Relaxed structures from a DFT study of OH adsorbed on bare β-Si3N4(0001)

They can include metastable forms and reference structures, such as a clean host or a free molecule. Learned potentials proposed many of the starting structures, and made any amorphous part.

A slab (H19N60OSi45, net moment 1 μB), relaxed in r2SCAN+rVV10 with the first 60 atoms held:
125
Lattice="13.1581 0 0 -6.5791 11.3953 0 0 0 24" pbc="T T F"
H 10.907 0.976 5
H 6.859 1.361 5
H 1.971 1.461 5
H 4.328 4.775 5
H 0.28 5.159 5
H 8.55 5.26 5
H -2.251 8.573 5
H 6.859 8.957 5
H 1.971 9.058 5
H 4.546 1.866 5.36
H -0.657 2.727 5.36
H 9.268 3.005 5.359
H -2.033 5.664 5.36
H 5.922 6.525 5.36
H 2.689 6.803 5.359
H 4.546 9.463 5.36
H -0.657 10.323 5.36
H -3.89 10.602 5.359
N 8.772 0 6.197
Si 10.487 0.212 6.197
Si 7.731 1.379 6.197
Si 1.52 2.207 6.197
N -0.203 2.392 6.197
N 4.609 2.426 6.197
N 8.752 2.779 6.197
N 2.193 3.798 6.197
Si 3.908 4.011 6.197
Si 1.152 5.177 6.197
Si 8.099 6.006 6.197
N -1.97 6.225 6.197
N 6.376 6.191 6.197
N 2.173 6.577 6.197
N -4.386 7.597 6.197
Si -2.672 7.809 6.197
Si 7.731 8.975 6.197
Si 1.52 9.804 6.197
N -0.203 9.989 6.197
N 4.609 10.023 6.197
N -4.406 10.375 6.197
N 4.386 0 7.649
N 10.985 1.02 7.649
N 1.97 1.372 7.649
N 6.782 1.406 7.649
Si 5.059 1.591 7.649
Si -1.152 2.42 7.649
Si 9.251 3.586 7.649
N -2.193 3.799 7.649
N 4.406 4.818 7.649
N 0.203 5.205 7.649
N 8.549 5.171 7.649
Si -1.52 5.389 7.649
Si 5.427 6.218 7.649
Si 2.672 7.384 7.649
N 4.386 7.597 7.649
N -2.173 8.617 7.649
N 1.97 8.969 7.649
N 6.782 9.003 7.649
Si 5.059 9.188 7.649
Si -1.152 10.017 7.649
Si -3.908 11.183 7.649
N 8.779 0.004 9.118
Si 10.508 0.181 9.07
Si 7.749 1.407 9.073
Si 1.493 2.193 9.117
N -0.23 2.369 9.095
N 4.654 2.416 9.112
N 8.746 2.822 9.116
N 2.198 3.787 9.117
Si 3.922 3.983 9.076
Si 1.173 5.188 9.071
Si 8.063 6.005 9.074
N -1.923 6.216 9.115
N 6.343 6.155 9.115
N 2.153 6.617 9.111
N -4.385 7.593 9.121
Si -2.654 7.783 9.074
Si 7.749 8.999 9.07
Si 1.49 9.807 9.072
N -0.232 9.956 9.113
N 4.66 10.014 9.114
N -4.415 10.409 9.11
N 10.925 1.034 10.542
N 6.822 1.327 10.545
N 4.311 4.832 10.548
N 0.238 5.098 10.546
N 8.598 5.233 10.546
N -2.252 8.623 10.548
N 6.818 8.921 10.545
N 2.029 9.046 10.542
N 4.388 0.005 10.589
N 1.953 1.404 10.595
Si 5.085 1.587 10.636
Si -1.172 2.428 10.572
Si 9.246 3.612 10.64
N -2.187 3.808 10.607
Si -1.481 5.391 10.636
Si 5.395 6.201 10.637
Si 2.665 7.412 10.634
N 4.383 7.599 10.59
Si 5.083 9.172 10.637
Si -1.173 10.007 10.636
Si -3.906 11.207 10.625
Si 7.956 1.466 11.796
Si 3.846 3.775 11.802
Si 1.404 5.251 11.777
Si 7.905 6.138 11.8
Si -2.703 7.566 11.796
Si -5.2 9.025 11.79
Si 1.336 9.955 11.793
Si 3.881 11.378 11.797
N -0.219 2.326 11.972
N 4.67 2.422 12.023
N 8.77 2.822 12.041
N -1.92 6.194 12.043
N 6.326 6.181 12.038
N 2.15 6.644 12.028
N -0.244 9.98 12.037
N 4.657 10.001 12.036
N -4.349 10.359 12.025
Si 1.478 2.171 12.106
N 8.78 0.003 12.255
N 2.182 3.808 12.251
N 8.777 7.569 12.264
H 2.128 0.398 13.231
O 1.951 1.345 13.397

A slab (H19N60OSi45, net moment 1 μB), relaxed in r2SCAN+rVV10 with the first 60 atoms held:
125
Lattice="13.1581 0 0 -6.5791 11.3953 0 0 0 24" pbc="T T F"
H 10.907 0.976 5
H 6.859 1.361 5
H 1.971 1.461 5
H 4.328 4.775 5
H 0.28 5.159 5
H 8.55 5.26 5
H -2.251 8.573 5
H 6.859 8.957 5
H 1.971 9.058 5
H 4.546 1.866 5.36
H -0.657 2.727 5.36
H 9.268 3.005 5.359
H -2.033 5.664 5.36
H 5.922 6.525 5.36
H 2.689 6.803 5.359
H 4.546 9.463 5.36
H -0.657 10.323 5.36
H -3.89 10.602 5.359
N 8.772 0 6.197
Si 10.487 0.212 6.197
Si 7.731 1.379 6.197
Si 1.52 2.207 6.197
N -0.203 2.392 6.197
N 4.609 2.426 6.197
N 8.752 2.779 6.197
N 2.193 3.798 6.197
Si 3.908 4.011 6.197
Si 1.152 5.177 6.197
Si 8.099 6.006 6.197
N -1.97 6.225 6.197
N 6.376 6.191 6.197
N 2.173 6.577 6.197
N -4.386 7.597 6.197
Si -2.672 7.809 6.197
Si 7.731 8.975 6.197
Si 1.52 9.804 6.197
N -0.203 9.989 6.197
N 4.609 10.023 6.197
N -4.406 10.375 6.197
N 4.386 0 7.649
N 10.985 1.02 7.649
N 1.97 1.372 7.649
N 6.782 1.406 7.649
Si 5.059 1.591 7.649
Si -1.152 2.42 7.649
Si 9.251 3.586 7.649
N -2.193 3.799 7.649
N 4.406 4.818 7.649
N 0.203 5.205 7.649
N 8.549 5.171 7.649
Si -1.52 5.389 7.649
Si 5.427 6.218 7.649
Si 2.672 7.384 7.649
N 4.386 7.597 7.649
N -2.173 8.617 7.649
N 1.97 8.969 7.649
N 6.782 9.003 7.649
Si 5.059 9.188 7.649
Si -1.152 10.017 7.649
Si -3.908 11.183 7.649
N 8.768 0.001 9.121
Si 10.498 0.186 9.071
Si 7.747 1.41 9.074
Si 1.481 2.204 9.07
N -0.237 2.353 9.114
N 4.65 2.411 9.116
N 8.738 2.824 9.115
N 2.192 3.79 9.118
Si 3.922 3.981 9.073
Si 1.169 5.202 9.072
Si 8.067 6.008 9.076
N -1.925 6.223 9.111
N 6.344 6.157 9.112
N 2.159 6.618 9.113
N 8.759 7.598 9.117
Si -2.673 7.786 9.071
Si 7.731 9.006 9.117
Si 1.488 9.803 9.074
N -0.235 9.952 9.115
N 4.642 10.014 9.11
N -4.413 10.411 9.095
N 10.895 1.031 10.545
N 6.812 1.334 10.546
N 2.012 1.417 10.543
N 4.317 4.824 10.545
N 0.241 5.115 10.542
N 8.608 5.246 10.548
N -2.284 8.64 10.547
N 2.014 9.034 10.548
Si 5.084 1.582 10.64
Si -1.177 2.407 10.637
Si 9.252 3.623 10.637
N -2.19 3.801 10.59
Si -1.493 5.382 10.634
Si 5.411 6.198 10.637
Si 2.673 7.408 10.636
N 4.389 7.593 10.589
N 6.818 9.002 10.595
Si 5.079 9.175 10.624
Si -1.17 9.983 10.636
Si -3.889 11.197 10.572
N -2.187 11.386 10.606
Si 7.942 1.481 11.8
Si 1.334 2.346 11.797
Si 3.87 3.773 11.796
Si 1.374 5.261 11.793
Si 7.925 6.178 11.802
Si -2.733 7.554 11.777
Si 1.324 9.953 11.796
Si 3.837 11.386 11.79
N -0.247 2.361 12.036
N 4.638 2.39 12.041
N 8.769 2.827 12.038
N 6.341 6.141 12.023
N -1.901 6.211 12.028
N 2.185 6.617 12.037
N -0.255 9.961 12.043
N 4.568 9.983 12.024
N -4.449 10.423 11.974
Si 7.721 9.032 12.105
N 8.746 0.01 12.264
N 2.191 3.791 12.255
N -4.372 7.603 12.251
H 5.862 9.362 13.229
O 6.771 9.043 13.396
